Relaxed structures from a DFT study of an O vacancy near the interface of amorphous Al2O3 on amorphous InGaZn4O7

They can include metastable forms and reference structures, such as a clean host or a free molecule. Learned potentials proposed many of the starting structures, and made any amorphous part.

A periodic cell (Al52Ga11In11O154Zn44, charge +2), relaxed in r2SCAN:
272
Lattice="11 0 0 0 11 0 0 0 25.5228" pbc="T T T"
Al 3.608 1.336 0.004
O 8.499 7.739 0.087
Zn 0.618 1.361 0.339
Zn 3.2 4.286 0.302
O 5.247 4.419 0.284
Al 10.647 4.54 0.381
Zn 5.023 8.62 0.386
Zn 10.44 7.889 0.481
O 7.055 9.811 0.549
Ga 6.57 0.559 0.57
Zn 2.109 7.053 0.55
In 7.476 5.794 0.68
O 3.173 8.867 0.827
O 5.94 7.238 1.425
Zn 8.58 2.325 1.536
O 3.92 1.948 1.645
O 2.807 5.621 1.568
O 10.383 1.577 1.86
O 6.793 1.447 2.138
O 7.671 4.009 2.052
O 0.785 7.646 2.107
In 7.695 8.463 2.105
O 10.756 4.468 2.162
In 5.61 3.293 2.335
Zn 4.383 6.538 2.393
O 8.593 6.584 2.475
Zn 1.196 5.737 2.708
Zn 2.33 8.98 2.697
O 1.653 10.778 2.829
Zn 10.72 10.896 2.845
O 9.487 9.39 2.918
Ga 3.015 1.025 3.033
Zn 0.277 2.782 3.231
O 4.778 4.94 3.385
Zn 10.451 7.78 3.619
O 3.734 7.944 3.633
O 6.888 9.626 3.606
In 8.88 4.862 3.651
O 4.346 0.041 3.801
O 2.133 2.502 3.774
Zn 6.244 0.681 3.88
O 5.451 2.564 4.391
Zn 5.23 8.972 4.449
O 1.875 5.507 4.517
Ga 8.574 10.049 4.569
O 10.13 3.383 4.729
O 10.23 0.188 4.788
In 3.342 3.893 4.757
Zn 5.669 5.797 4.89
O 0.882 8.426 4.886
O 9.923 6.311 4.998
Zn 2.558 7.345 5.113
O 7.62 0.467 5.338
O 7.513 5.066 5.285
Zn 0.856 10.33 5.455
O 6.307 7.44 5.571
Zn 4.243 0.553 5.693
O 8.911 8.639 5.697
In 0.307 4.829 5.798
Zn 9.393 1.602 5.919
Ga 8.075 6.906 5.916
O 4.616 4.686 6.146
O 2.402 0.262 6.183
In 6.416 3.268 6.204
O 5.023 9.798 6.195
O 1.826 3.6 6.654
In 10.677 7.936 6.668
O 3.25 7.758 6.853
Zn 6.604 10.844 6.913
O 5.359 1.49 7.017
Zn 1.533 1.675 7.068
O 8.176 2.488 7.144
Zn 5.354 8.211 7.275
O 0.561 6.168 7.449
O 0.722 9.542 7.429
Zn 2.837 9.627 7.41
O 10.7 1.5 7.576
O 8.773 6.977 7.71
Zn 4.687 5.147 8.027
O 6.246 4.055 8.235
Zn 2.345 6.807 8.233
O 6.737 9.624 8.402
Zn 9.717 2.884 8.539
Ga 1.988 3.858 8.527
O 5.619 6.786 8.535
Zn 4.25 1.205 8.582
Zn 0.049 10.879 8.66
Zn 7.015 2.372 8.805
O 2.574 2.139 8.886
Zn 7.303 5.636 8.879
O 3.852 10.322 8.922
Zn 10.259 5.73 8.987
O 3.112 5.149 9.147
In 8.321 8.549 9.201
O 8.8 4.487 9.327
O 0.405 4.007 9.413
O 9.535 10.156 9.692
O 2.354 7.757 9.847
O 5.714 1.393 9.927
O 8.589 2.053 10.069
Zn 5.695 10.245 10.074
O 10.448 7.165 10.259
O 1.173 10.98 10.26
O 7.541 7.069 10.428
Zn 5.528 7.287 10.398
In 2.854 9.62 10.694
Ga 8.582 0.385 10.824
In 2.161 1.705 10.978
Ga 8.447 3.684 11.106
Ga 1.093 7.274 11.063
Zn 3.482 5.111 11.227
O 4.775 8.85 11.241
O 6.623 3.907 11.33
O 7.225 10.302 11.296
Ga 5.43 2.479 11.378
Zn 0.438 4.4 11.376
Zn 10.8 9.985 11.425
O 3.728 3.191 11.522
Zn 9.001 6.942 11.736
O 3.507 0.326 11.802
O 9.634 4.941 11.825
O 4.957 6.137 11.935
O 1.721 5.775 12.046
O 1.215 8.819 12.057
O 9.78 0.418 12.204
O 0.745 2.665 12.161
O 9.432 8.633 12.653
Zn 6.489 5.303 12.755
O 8.474 2.645 12.867
Zn 4.75 7.84 12.966
Zn 7.77 9.562 12.995
O 5.663 1.612 13.107
Ga 10.204 1.986 13.133
Al 4.143 0.531 13.404
O 8.027 6.215 13.595
Zn 0.038 8.565 13.702
Zn 9.694 5.274 13.781
O 3.035 7.519 13.869
Zn 4.328 3.261 14.019
Al 2.034 6.063 14.006
Ga 7.13 2.414 14.089
Zn 1.601 2.681 14.131
O 6.359 8.291 14.086
O 2.744 4.422 14.229
O 0.257 6.646 14.244
O 3.224 1.659 14.294
O 6.202 4.061 14.314
O 4.249 9.971 14.302
O 0.236 1.246 14.414
O 10.534 3.712 14.38
O 7.237 10.604 14.579
O 1.264 9.607 14.846
Al 7.598 7.295 14.949
Al 2.886 8.911 14.922
Al 5.807 9.731 15.208
Al 0.408 10.995 15.548
O 7.815 1.866 15.741
O 9.055 7.821 15.829
Al 8.164 0.159 15.935
O 9.755 10.414 15.943
Al 5.917 4.739 16.035
O 4.392 5.682 16.008
O 1.88 6.006 16.018
O 4.612 3.233 16.14
Al 10.76 3.745 16.097
Al 2.996 4.415 16.137
Al 0.234 6.672 16.066
O 6.908 6.324 16.242
O 1.502 3.257 16.26
O 5.34 0.146 16.517
O 10.114 5.395 16.577
O 3.227 8.412 16.572
O 6.341 8.854 16.666
Al 9.769 8.948 16.934
O 7.393 4.108 16.983
O 0.938 0.515 17.068
Al 4.846 1.764 17.076
O 0.36 8.158 17.078
O 9.867 2.819 17.234
Al 3.525 6.475 17.384
Al 1.62 1.997 17.521
Al 7.971 2.492 17.501
Al 8.515 5.379 17.473
O 7.757 10.963 17.685
Al 6.437 7.434 17.775
Al 1.965 8.642 17.796
O 3.295 1.55 17.936
O 3.108 4.697 17.937
Al 6.087 10.206 17.906
O 6.176 2.284 18.209
O 5.045 6.541 18.436
O 7.788 6.586 18.578
O 2.476 7.206 18.63
O 9.518 9.387 18.649
O 2.236 10.006 18.843
O 1.102 2.92 18.945
O 8.783 1.853 19.084
Al 10.184 3.04 19.076
O 9.174 4.55 19.06
O 6.021 8.809 19.06
Al 8.969 0.093 19.187
Al 3.315 0.341 19.221
O 5.068 0.085 19.257
Al 2.532 4.144 19.479
Al 5.779 3.069 19.716
Al 10.083 8.44 20.001
O 6.479 4.67 20.081
O 1.157 5.301 20.059
Al 8.199 5.594 20.103
Al 5.208 5.907 20.065
O 10.718 0.212 20.222
O 3.995 3.068 20.157
O 0.793 8.37 20.183
Al 2.07 6.945 20.327
O 9.38 6.946 20.449
Al 1.219 10.12 20.418
Al 5.068 8.648 20.533
O 7.743 10.706 20.483
O 3.583 5.552 20.619
Al 6.103 0.308 20.697
O 2.494 0.386 20.799
O 10.48 3.002 20.938
O 5.99 1.999 21.149
O 3.398 8.273 21.05
O 5.869 7.154 21.188
Al 0.541 4.327 21.353
Al 10.74 1.382 21.626
O 9.629 9.137 21.623
O 5.364 9.996 21.636
Al 4.394 2.565 21.884
O 2.117 3.74 22
O 8.361 5.564 22.061
Al 9.078 7.349 22.132
Al 8.278 10.19 22.091
O 1.909 6.629 22.164
Al 3.183 5.221 22.412
O 1.01 10.031 22.373
O 9.263 0.951 22.459
Al 2.375 0.296 22.588
O 4.006 1.103 22.805
O 4.65 4.073 22.808
Al 3.062 7.981 22.812
O 7.68 8.209 22.827
O 1.067 1.591 22.901
O 10.872 4.858 22.929
Al 6.083 7.296 22.998
O 6.957 0.005 23.204
O 4.338 6.586 23.289
O 10.437 7.447 23.288
Al 9.186 4.898 23.396
Al 10.7 9.279 23.366
Al 5.107 10.538 23.386
O 3.32 9.771 23.501
Al 1.627 3.219 23.736
Al 0.9 6.339 23.703
Al 8.42 0.726 23.931
O 9.055 10.004 23.982
O 2.263 5.036 24.081
O 6.697 5.982 24.115
O 5.75 8.766 24.113
Al 5.241 5.032 24.157
O 2.022 7.785 24.279
Al 7.653 8.941 24.565
O 3.025 2.738 24.734
Al 2.142 9.548 25.012
O 5.029 0.372 25.105
O 0.412 3.151 25.124
O 9.02 4.625 25.094
O 0.332 9.45 25.076
O 7.994 1.573 25.332
O 2.161 0.325 25.4
O 0.275 6.113 25.426

A periodic cell (Al52Ga11In11O154Zn44, charge +2), relaxed in r2SCAN:
272
Lattice="11 0 0 0 11 0 0 0 25.5228" pbc="T T T"
Zn 2.424 6.692 0.1
O 8.575 7.748 0.051
Zn 0.584 1.319 0.305
Zn 4.985 8.547 0.349
O 5.393 4.133 0.387
Al 10.656 4.533 0.361
Zn 10.555 7.884 0.478
Ga 6.554 0.544 0.59
In 7.635 5.787 0.604
O 7.165 9.842 0.588
Zn 3.348 3.929 0.708
O 3.132 8.76 0.718
Zn 8.602 2.32 1.421
O 5.971 7.222 1.385
O 2.892 5.568 1.525
O 3.821 1.999 1.602
O 10.376 1.564 1.832
O 7.775 3.998 2.042
O 0.74 7.664 2.123
In 7.7 8.448 2.124
O 6.81 1.425 2.154
O 10.78 4.496 2.151
In 5.767 3.296 2.426
Zn 4.427 6.547 2.402
O 8.598 6.571 2.427
Zn 1.233 5.812 2.599
Zn 2.3 8.912 2.56
O 1.658 10.745 2.765
Zn 10.724 10.897 2.849
Ga 2.984 1.017 3.017
O 9.476 9.395 2.954
Zn 0.272 2.808 3.191
O 4.802 4.931 3.384
In 8.921 4.874 3.641
Zn 10.479 7.803 3.638
O 3.732 7.958 3.59
O 6.883 9.61 3.624
O 4.349 0.076 3.773
O 2.127 2.507 3.764
Zn 6.268 0.65 3.889
O 5.504 2.55 4.412
Zn 5.21 8.977 4.441
O 1.88 5.53 4.455
Ga 8.587 10.047 4.589
O 10.156 3.398 4.724
In 3.325 3.915 4.748
O 10.251 0.201 4.79
Zn 5.679 5.797 4.904
O 0.883 8.436 4.923
O 9.91 6.338 4.99
Zn 2.561 7.369 5.083
O 7.526 5.065 5.267
O 7.635 0.462 5.353
Zn 0.868 10.34 5.465
O 6.319 7.441 5.575
Zn 4.257 0.576 5.674
O 8.909 8.661 5.75
In 0.328 4.863 5.765
Zn 9.412 1.615 5.917
Ga 8.09 6.907 5.919
O 4.618 4.679 6.138
O 2.417 0.282 6.171
In 6.438 3.274 6.213
O 5.017 9.809 6.184
O 1.834 3.624 6.639
In 10.686 7.959 6.693
O 3.261 7.765 6.83
Zn 6.605 10.843 6.918
O 5.37 1.493 7.018
Zn 1.542 1.694 7.054
O 8.192 2.492 7.149
Zn 5.363 8.215 7.268
O 0.569 6.177 7.438
O 0.742 9.563 7.444
Zn 2.86 9.64 7.398
O 10.714 1.517 7.575
O 8.775 6.964 7.719
Zn 4.688 5.148 8.021
O 6.251 4.061 8.234
Zn 2.361 6.82 8.217
O 6.734 9.62 8.404
Zn 9.723 2.894 8.542
Ga 1.987 3.875 8.516
O 5.614 6.789 8.535
Zn 4.254 1.217 8.578
Zn 0.051 10.9 8.661
Zn 7.021 2.379 8.808
O 2.579 2.157 8.877
Zn 7.302 5.645 8.884
O 3.858 10.334 8.923
Zn 10.254 5.735 8.975
O 3.114 5.161 9.143
In 8.328 8.549 9.197
O 8.797 4.491 9.332
O 0.405 4.02 9.408
O 9.53 10.168 9.69
O 2.345 7.774 9.829
O 5.716 1.403 9.928
O 8.59 2.06 10.074
Zn 5.694 10.249 10.077
O 10.433 7.177 10.246
O 1.177 -0.001 10.258
O 7.535 7.08 10.429
Zn 5.523 7.293 10.399
In 2.854 9.63 10.69
Ga 8.574 0.392 10.828
In 2.17 1.719 10.972
Ga 1.082 7.286 11.04
Ga 8.444 3.691 11.108
Zn 3.482 5.121 11.229
O 4.771 8.856 11.246
O 6.622 3.918 11.334
O 7.212 10.322 11.313
Ga 5.436 2.485 11.383
Zn 0.433 4.406 11.374
Zn 10.803 10.009 11.415
O 3.734 3.2 11.524
Zn 8.992 6.955 11.738
O 3.503 0.333 11.81
O 9.629 4.951 11.825
O 4.957 6.146 11.941
O 1.714 5.791 12.029
O 1.203 8.828 12.039
O 9.778 0.427 12.204
O 0.747 2.671 12.159
O 9.408 8.646 12.657
Zn 6.49 5.312 12.763
O 8.466 2.648 12.876
Zn 4.755 7.848 12.976
Zn 7.757 9.586 13.016
O 5.665 1.618 13.114
Ga 10.199 1.995 13.133
Al 4.146 0.541 13.41
O 8.024 6.231 13.608
Zn 0.025 8.581 13.682
Zn 9.69 5.282 13.778
O 3.025 7.544 13.857
Zn 4.331 3.275 14.009
Al 2.018 6.087 13.985
Ga 7.132 2.412 14.109
Zn 1.601 2.68 14.119
O 6.348 8.299 14.118
O 2.751 4.447 14.2
O 0.234 6.665 14.217
O 3.229 1.674 14.299
O 6.207 4.066 14.319
O 4.248 9.992 14.325
O 0.22 1.244 14.418
O 10.534 3.713 14.361
O 7.233 10.608 14.616
O 1.244 9.608 14.834
Al 2.874 8.93 14.917
Al 7.605 7.311 14.965
Al 5.799 9.739 15.248
Al 0.377 10.985 15.545
O 7.795 1.862 15.772
O 9.053 7.83 15.876
Al 8.145 0.157 15.989
Al 5.915 4.747 16.037
O 4.405 5.722 15.975
O 1.861 6.034 15.972
Al 0.205 6.701 16.041
O 9.737 10.415 16.006
O 4.614 3.252 16.146
Al 10.761 3.746 16.077
Al 2.993 4.461 16.091
O 1.514 3.268 16.224
O 6.937 6.323 16.262
O 10.107 5.396 16.542
O 5.346 0.146 16.566
O 3.213 8.442 16.574
O 6.35 8.87 16.704
O 0.959 0.505 17.043
O 7.381 4.109 16.995
Al 9.747 8.956 17.017
Al 4.853 1.778 17.082
O 0.342 8.169 17.081
O 9.875 2.807 17.213
Al 8.499 5.407 17.429
Al 3.541 6.526 17.355
Al 1.652 1.986 17.463
Al 7.974 2.503 17.527
Al 6.464 7.451 17.802
Al 1.931 8.665 17.794
O 7.76 10.97 17.751
O 3.307 1.524 17.935
O 3.116 4.752 17.873
Al 6.09 10.226 17.974
O 6.171 2.278 18.231
O 5.054 6.565 18.431
O 7.827 6.598 18.589
O 2.463 7.224 18.602
O 9.505 9.373 18.759
O 1.132 2.925 18.871
O 2.136 10.024 18.866
Al 10.226 3.062 19.035
O 9.192 4.554 19.006
O 8.807 1.878 19.112
O 6.053 8.808 19.096
Al 3.278 0.323 19.242
Al 8.947 0.108 19.294
O 5.035 0.056 19.367
Al 2.528 4.146 19.363
Al 5.736 3.078 19.719
O 1.216 5.276 20.01
O 3.947 3.138 20.08
O 6.476 4.675 20.062
Al 8.181 5.499 20.084
Al 5.22 5.931 20.067
Al 9.967 8.346 20.137
O 0.699 8.341 20.193
Al 2.059 6.959 20.291
O 10.611 0.329 20.427
Al 1.115 10.135 20.449
Al 5.027 8.641 20.519
O 3.61 5.628 20.645
O 7.713 10.752 20.577
O 9.202 6.874 20.655
O 2.423 0.418 20.797
Al 6.061 0.361 20.857
O 10.586 3.115 20.866
O 3.317 8.345 20.963
O 5.868 2.072 21.173
O 5.864 7.164 21.208
Al 0.724 4.336 21.365
O 9.578 9.217 21.631
Al 10.696 1.596 21.729
O 5.396 9.902 21.691
Al 4.186 2.672 21.855
O 2.312 3.715 22.054
O 1.824 6.614 22.104
Al 7.981 9.815 22.082
O 8.454 5.145 22.204
Al 8.958 6.877 22.389
O 1.018 9.983 22.364
Al 3.271 5.375 22.463
Al 2.329 0.318 22.584
Al 2.924 8.1 22.713
O 3.962 1.13 22.779
O 4.712 4.15 22.802
O 1.055 1.633 22.929
O 9.301 2.133 22.92
O 7.672 8.091 22.875
O 6.866 0.188 22.989
O 0.019 4.656 22.977
Al 5.933 7.311 23.056
Al 9.328 4.002 23.245
O 4.195 6.864 23.203
Al 10.604 9.26 23.242
O 10.386 7.411 23.258
Al 5.048 10.563 23.395
O 3.291 9.803 23.482
Al 0.812 6.325 23.646
Al 8.281 0.943 23.751
Al 1.684 3.348 23.803
O 8.927 10.196 23.776
O 2.321 5.155 24.093
O 5.822 8.859 24.148
O 6.52 5.989 24.188
O 1.88 7.842 24.18
Al 5.429 4.657 24.277
Al 7.691 8.964 24.632
O 3.123 2.783 24.706
O 9.073 4.435 25.004
O 0.21 9.506 24.988
Al 2.046 9.517 24.976
O 5.013 0.349 25.115
O 0.545 3.166 25.215
O 7.854 1.583 25.276
O 2.135 0.305 25.352
O 0.29 6.099 25.405
Al 3.58 1.307 25.476

A periodic cell (Al52Ga11In11O154Zn44, charge +2), relaxed in r2SCAN:
272
Lattice="11 0 0 0 11 0 0 0 25.5228" pbc="T T T"
Zn 2.632 6.744 0.103
Al 10.543 4.652 0.165
Zn 5.176 8.598 0.231
O 8.742 7.777 0.376
O 5.451 4.059 0.532
Zn 10.663 7.933 0.503
Zn 0.589 0.433 0.638
Ga 6.614 0.402 0.62
O 6.976 9.624 0.587
O 3.303 8.757 0.694
Zn 3.151 3.946 0.79
In 7.222 5.461 1.017
O 5.859 7.109 1.309
O 3.864 1.945 1.603
Zn 8.643 2.139 1.643
O 2.79 5.566 1.65
O 10.433 1.423 1.899
O 10.685 4.526 2.002
O 6.772 1.231 2.217
O 0.73 7.698 2.177
In 7.708 8.341 2.167
O 7.733 3.718 2.292
Zn 4.375 6.482 2.43
In 5.651 3.073 2.494
Zn 2.372 8.886 2.504
O 1.601 10.736 2.503
Zn 1.115 5.797 2.585
O 8.121 6.378 2.711
Ga 2.942 0.98 2.967
Zn 0.281 2.874 3.044
O 9.447 9.338 3.078
Zn 10.712 10.852 3.092
O 4.844 4.86 3.398
O 3.692 7.904 3.613
O 2.107 2.495 3.679
Zn 10.525 7.809 3.747
O 6.839 9.476 3.671
O 4.231 10.962 3.744
In 8.873 4.767 3.765
Zn 6.184 0.44 3.892
O 5.299 2.412 4.497
O 1.838 5.501 4.452
Zn 5.165 8.863 4.498
O 10.212 3.359 4.688
In 3.3 3.888 4.739
Ga 8.514 9.952 4.671
O 10.22 0.118 4.946
Zn 5.71 5.734 4.906
O 9.885 6.308 5.01
O 0.874 8.421 5.029
Zn 2.529 7.317 5.108
O 7.565 0.399 5.351
O 7.516 4.979 5.418
Zn 4.245 0.62 5.63
O 6.31 7.38 5.627
Zn 0.84 10.296 5.651
In 0.323 4.84 5.78
O 8.88 8.616 5.858
Zn 9.387 1.566 5.97
Ga 8.083 6.848 5.983
O 4.593 4.648 6.144
O 2.417 0.286 6.182
O 4.945 9.79 6.192
In 6.371 3.219 6.255
O 1.828 3.601 6.644
O 3.275 7.716 6.839
In 10.662 7.935 6.806
Zn 6.549 10.812 6.943
O 5.35 1.447 7.063
Zn 1.539 1.682 7.085
O 8.161 2.443 7.156
Zn 5.383 8.174 7.289
Zn 2.973 9.623 7.357
O 0.567 6.141 7.462
O 0.776 9.516 7.536
O 10.709 1.497 7.603
O 8.778 6.925 7.782
Zn 4.659 5.125 8.021
Zn 2.352 6.821 8.239
O 6.202 4.011 8.272
O 6.69 9.554 8.391
Ga 1.961 3.872 8.524
Zn 4.226 1.218 8.615
Zn 9.71 2.872 8.56
O 5.6 6.744 8.562
Zn 0.064 10.89 8.698
Zn 7.007 2.345 8.831
O 2.554 2.153 8.896
Zn 7.261 5.601 8.923
O 3.847 10.33 8.943
Zn 10.223 5.715 9
O 3.091 5.149 9.152
O 8.771 4.461 9.336
In 8.289 8.542 9.255
O 0.378 4.002 9.413
O 9.528 10.153 9.676
O 2.353 7.752 9.859
O 5.702 1.378 9.954
O 8.575 2.041 10.079
Zn 5.659 10.236 10.075
O 10.431 7.172 10.247
O 1.156 10.999 10.301
Zn 5.494 7.283 10.409
O 7.51 7.048 10.461
In 2.83 9.627 10.699
Ga 8.57 0.37 10.813
In 2.151 1.721 10.992
Ga 8.429 3.683 11.115
Ga 1.071 7.282 11.058
Zn 3.454 5.123 11.227
O 4.75 8.852 11.246
O 7.241 10.225 11.229
O 6.605 3.919 11.33
Ga 5.411 2.494 11.38
Zn 0.416 4.41 11.379
Zn 10.778 9.99 11.443
O 3.71 3.204 11.526
Zn 8.992 6.944 11.746
O 3.5 0.338 11.799
O 9.614 4.956 11.82
O 4.925 6.141 11.946
O 1.695 5.784 12.042
O 1.202 8.824 12.055
O 9.741 0.419 12.214
O 0.721 2.676 12.155
O 9.435 8.643 12.636
Zn 6.474 5.327 12.746
O 8.463 2.667 12.855
Zn 4.726 7.848 12.967
Zn 7.76 9.548 12.97
O 5.646 1.631 13.104
Ga 10.186 1.995 13.124
Al 4.125 0.548 13.403
O 8.005 6.233 13.598
Zn 0.033 8.591 13.706
Zn 9.666 5.288 13.779
O 3.012 7.532 13.866
Zn 4.306 3.287 14.005
Al 2.005 6.079 13.999
Ga 7.111 2.451 14.072
Zn 1.582 2.702 14.129
O 6.352 8.318 14.051
O 2.729 4.445 14.213
O 0.225 6.671 14.22
O 3.206 1.675 14.294
O 6.182 4.09 14.305
O 4.234 9.981 14.286
O 0.221 1.256 14.4
O 10.53 3.736 14.363
O 7.237 10.64 14.519
O 1.267 9.637 14.841
Al 2.879 8.924 14.919
Al 7.562 7.313 14.95
Al 5.811 9.765 15.161
Al 0.386 0.009 15.54
O 7.836 1.912 15.698
O 9.011 7.838 15.831
Al 8.178 0.202 15.86
O 9.739 10.404 15.908
Al 5.897 4.777 16.027
O 4.362 5.713 16.011
O 1.839 6.021 15.988
Al 0.197 6.702 16.037
O 4.583 3.267 16.117
Al 10.752 3.794 16.078
Al 2.979 4.45 16.127
O 1.49 3.291 16.237
O 6.835 6.367 16.23
O 5.352 0.177 16.44
O 10.094 5.431 16.566
O 3.196 8.415 16.574
O 6.34 8.89 16.62
Al 9.718 8.96 16.948
Al 4.812 1.771 17.009
O 7.38 4.151 16.979
O 0.312 8.186 17.03
O 0.84 0.571 17.069
O 9.854 2.899 17.222
Al 3.498 6.525 17.376
Al 1.579 2.03 17.492
Al 7.976 2.531 17.471
Al 8.531 5.386 17.516
O 7.78 0.03 17.607
Al 6.44 7.476 17.76
Al 1.893 8.63 17.761
Al 6.114 10.243 17.837
O 3.254 1.541 17.863
O 3.101 4.732 17.933
O 6.132 2.292 18.146
O 4.984 6.688 18.448
O 7.782 6.614 18.569
O 2.356 7.185 18.593
O 9.492 9.411 18.673
O 2.116 10.012 18.774
O 1.08 2.962 18.907
O 6.127 8.879 19.025
O 5.011 0.071 19.135
Al 9.01 0.169 19.069
Al 3.261 0.298 19.118
O 8.817 1.926 19.054
Al 10.195 3.131 19.098
O 9.16 4.609 19.088
Al 2.451 4.179 19.445
Al 5.65 3.126 19.599
O 6.363 4.696 19.942
Al 5.164 5.973 20.047
O 1.156 5.297 20.122
Al 8.095 5.59 20.142
Al 9.922 8.498 20.14
O 10.732 0.296 20.213
O 3.859 3.097 20.157
O 0.67 8.38 20.232
Al 2.034 6.967 20.31
O 7.722 10.922 20.308
Al 1.184 10.12 20.385
Al 6.049 0.366 20.54
Al 5.129 8.666 20.47
O 9.263 6.971 20.582
O 2.536 0.352 20.728
O 3.566 5.607 20.653
O 3.384 8.38 20.857
O 5.941 2.045 20.995
O 10.575 3.098 20.98
O 6.002 7.189 21.117
Al 0.449 4.531 21.524
O 5.436 10.043 21.542
Al 10.842 1.477 21.592
O 9.469 9.368 21.648
Al 4.434 2.581 21.817
Al 8.356 10.655 21.88
O 8.189 5.213 21.957
O 1.926 6.729 22.177
Al 9.388 6.795 22.299
O 1.062 10.06 22.343
Al 2.486 0.269 22.508
O 1.917 4.118 22.496
Al 3.299 5.404 22.513
O 9.442 0.986 22.578
Al 3.054 8.153 22.638
O 4.65 4.048 22.738
O 10.625 5.514 22.714
O 4.072 1.141 22.77
O 1.219 1.576 22.792
O 7.028 0.248 23.017
O 4.314 6.971 22.989
Al 6.052 7.187 22.971
O 10.464 7.827 23.32
Al 10.604 9.547 23.293
Al 5.263 10.581 23.283
O 7.957 7.25 23.368
O 3.451 9.813 23.398
Al 0.75 6.686 23.576
Al 7.941 5.323 23.658
Al 1.611 2.982 23.829
O 6.08 8.785 23.924
Al 8.442 0.727 23.997
O 6.285 5.638 24.117
O 8.972 10.009 24.092
O 2.002 7.932 24.181
Al 4.901 4.556 24.427
O 3.316 5.322 24.498
Al 7.868 8.69 24.647
O 3.13 2.797 24.754
Al 2.272 9.539 24.927
O 5.144 0.365 25.037
O 0.358 3.296 24.978
O 8.782 4.827 25.13
O 0.395 9.704 25.111
O 2.321 0.3 25.275
O 0.444 6.141 25.276
Al 3.713 1.314 25.444
O 8.002 1.475 25.442
